Relaxed structures: F-43m TiPtGe(110) on Pm-3m BaSnO3(110)

1 cell of TiPtGe(110) on 1 of BaSnO3(110), with [1-10] along [001]; the film is strained by −1.8% and −1.8% in the plane and +1.6% along its normal. The learned potential PET-MAD placed the film on the substrate, for up to three pairs of terminations. DFT then relaxed up to 6 Å on each side of the interface, with the rest of the substrate held and the rest of the film rigid, and the same atoms of each slab alone.

The interface (7 Ba, 11 Ge, 21 O, 11 Pt, 7 Sn and 11 Ti atoms), relaxed in r2SCAN+rVV10:
68
Lattice="4.1233 0 0 0 5.8312 0 0 0 56" pbc="T T F"
O 2.063 4.471 6.521
Ba 0.001 5.684 7.53
O 0.001 2.621 7.674
Sn 2.063 2.974 7.771
O 2.062 1.304 8.969
O 2.058 4.23 9.342
O 4.123 0.017 10.601
Sn 2.061 5.826 10.605
Ba 4.121 2.889 10.651
O 2.062 1.458 12.074
O 2.062 4.373 12.074
Ba 0 0 13.532
O 0 2.916 13.532
Sn 2.062 2.916 13.532
O 2.062 1.458 14.989
O 2.062 4.373 14.989
O 0 0 16.447
Sn 2.062 0 16.447
Ba 0 2.916 16.447
O 2.062 1.458 17.905
O 2.062 4.373 17.905
Ba 0 0 19.363
O 0 2.916 19.363
Sn 2.062 2.916 19.363
O 2.062 1.458 20.82
O 2.062 4.373 20.82
O 0 5.823 22.208
Sn 2.062 0.001 22.255
Ba 0 2.936 22.3
O 2.062 1.467 23.739
O 2.062 4.457 23.844
Ba 0 0.117 24.913
O 0.001 2.947 24.993
Sn 2.062 2.891 25.342
O 0.007 4.925 27.109
Pt 2.066 1.988 27.997
Ti 0.005 3.46 28.108
Ge 0.005 0.56 28.31
Ti 2.067 0.486 30.209
Ge 2.067 3.333 30.23
Pt 0.005 4.813 30.299
Ge 0.005 0.426 32.391
Pt 2.067 1.902 32.368
Ti 0.005 3.364 32.39
Ti 2.067 0.461 34.504
Ge 2.067 3.337 34.506
Pt 0.006 4.816 34.504
Ge 0.005 0.422 36.639
Pt 2.068 1.9 36.637
Ti 0.005 3.376 36.637
Ti 2.067 0.461 38.769
Ge 2.067 3.337 38.771
Pt 0.006 4.816 38.769
Ge 0.005 0.422 40.903
Pt 2.068 1.9 40.902
Ti 0.005 3.376 40.902
Ti 2.067 0.461 43.034
Ge 2.067 3.337 43.036
Pt 0.006 4.816 43.034
Ti 0.006 3.377 45.146
Ge 0.004 0.427 45.152
Pt 2.065 1.907 45.167
Ti 2.066 0.451 47.311
Ge 2.066 3.36 47.271
Pt 0.004 4.803 47.258
Pt 2.064 1.878 49.299
Ti 0.004 3.392 49.388
Ge 4.123 0.378 49.502

The strained slab of F-43m TiPtGe(110) alone (11 Ge, 11 Pt and 11 Ti atoms), relaxed in r2SCAN+rVV10:
33
Lattice="4.1233 0 0 0 5.8312 0 0 0 34.56" pbc="T T F"
Ge 0.005 0.385 6.538
Pt 2.067 1.933 6.745
Ti 0.005 3.443 6.674
Ti 2.067 0.469 8.731
Ge 2.067 3.368 8.777
Pt 0.006 4.801 8.786
Ge 0.006 0.433 10.89
Pt 2.067 1.916 10.891
Ti 0.006 3.38 10.899
Ti 2.067 0.473 13.017
Ge 2.067 3.35 13.019
Pt 0.006 4.828 13.017
Pt 2.068 1.913 15.15
Ti 0.006 3.389 15.15
Ge 0.005 0.434 15.152
Ti 2.067 0.473 17.282
Ge 2.067 3.35 17.284
Pt 0.006 4.828 17.282
Ge 0.005 0.434 19.417
Pt 2.068 1.913 19.415
Ti 0.006 3.389 19.415
Ti 2.067 0.473 21.547
Ge 2.067 3.35 21.549
Pt 0.006 4.828 21.547
Ge 0.004 0.439 23.665
Pt 2.066 1.919 23.68
Ti 0.006 3.389 23.659
Ti 2.066 0.464 25.824
Ge 2.066 3.372 25.785
Pt 0.004 4.815 25.771
Pt 2.065 1.891 27.812
Ti 0.005 3.405 27.901
Ge 0 0.39 28.015
